Relaxed surfaces of ScAl3C3 (P63/mmc)

Miller indices refer to the conventional cell with roughly a = 3.4 Å, c = 16.8 Å. A slab's termination, or an adsorbate's site, needn't be the most stable one. Unless it was free, the lattice is the bulk crystal's, which may come from another functional.

A (20-21) slab (48 Al, 48 C and 16 Sc atoms), relaxed in r2SCAN with the first 51 atoms held:
112
Lattice="3.346 0 0 1.673 33.5685 0 0 0 28.4794" pbc="T T F"
C 1.673 6.464 11.708
Al 3.346 18.483 11.78
Al 1.673 10.07 12.021
C 3.346 20.49 11.954
Al 3.346 22.498 12.128
Sc 1.673 33.068 12.075
C 1.673 12.077 12.195
Al 1.673 14.085 12.369
C 3.346 26.103 12.441
C 1.673 17.69 12.681
Al 3.346 28.82 12.676
Sc 3.346 7.829 12.796
Al 1.673 20.407 12.917
C 3.346 31.537 12.911
Al 1.673 1.574 13.224
C 1.673 23.124 13.152
C 1.673 3.581 13.398
Sc 3.346 16.159 13.518
Al 1.673 26.729 13.464
Al 1.673 5.589 13.572
C 1.673 28.737 13.638
Al 1.673 30.744 13.812
C 1.673 9.194 13.884
C 3.346 0.781 14.125
Al 1.673 11.911 14.119
Sc 3.346 24.488 14.24
Al 3.346 3.498 14.36
C 1.673 14.627 14.355
C 3.346 6.214 14.595
Al 1.673 18.233 14.667
C 1.673 20.24 14.841
Al 3.346 9.82 14.908
Al 1.673 22.248 15.015
Sc 3.346 32.818 14.961
C 3.346 11.827 15.082
Al 3.346 13.835 15.256
C 1.673 25.853 15.327
C 3.346 17.44 15.568
Al 1.673 28.57 15.563
Sc 1.673 7.579 15.683
Al 3.346 20.157 15.803
C 1.673 31.287 15.798
C 3.346 22.874 16.039
Al 3.346 1.324 16.111
C 3.346 3.331 16.285
Sc 1.673 15.909 16.405
Al 3.346 26.479 16.351
Al 3.346 5.338 16.458
C 3.346 28.487 16.525
Al 3.346 30.494 16.699
C 3.346 8.944 16.771
Al 1.673 2.18 7.612
C 1.673 4.134 7.637
Al 1.673 6.009 8.056
C 3.346 1.413 8.34
Al 3.346 3.901 8.556
C 3.346 6.838 8.882
Al 1.673 18.771 9.129
C 1.673 20.71 9.057
Sc 3.346 33.327 9.262
Al 1.673 22.615 9.384
C 3.346 17.914 9.813
C 1.673 26.632 9.799
Sc 1.673 8.106 9.943
Al 1.673 28.616 9.864
Al 3.346 20.666 9.997
C 1.673 32.031 10.092
Al 3.346 1.841 10.341
C 3.346 23.305 10.252
C 3.346 3.846 10.529
Al 3.346 26.908 10.609
Al 3.346 5.816 10.7
Sc 1.673 16.344 10.714
C 3.346 29.07 10.69
Al 3.346 31.047 10.831
C 3.346 9.65 11.008
C 1.673 1.116 11.245
Sc 1.673 24.777 11.207
Al 3.346 11.782 11.281
Al 1.673 3.65 11.46
C 3.346 14.981 11.573
Al 3.346 11.554 16.995
C 1.673 0.728 17.06
Al 1.673 2.887 17.137
Sc 1.673 24.223 17.064
C 3.346 14.468 17.285
C 1.673 6.098 17.43
Al 3.346 17.903 17.483
Al 1.673 9.551 17.792
C 3.346 19.97 17.846
Sc 1.673 32.632 17.821
C 1.673 11.584 17.945
Al 3.346 21.971 17.96
Al 1.673 13.573 18.13
C 3.346 25.668 18.274
Sc 3.346 7.267 18.472
C 1.673 17.34 18.455
Al 3.346 28.269 18.466
Al 1.673 19.381 18.612
C 3.346 31.159 18.666
C 1.673 22.834 18.907
Al 1.673 26.357 19.225
Sc 3.346 15.666 19.268
Al 1.673 30.234 19.331
C 1.673 28.304 19.409
C 1.673 8.759 19.672
Sc 3.346 23.96 19.781
Al 1.673 11.299 19.9
C 1.673 14.223 20.108
Al 3.346 9.41 20.504
C 3.346 11.341 20.841
Al 3.346 13.267 20.769
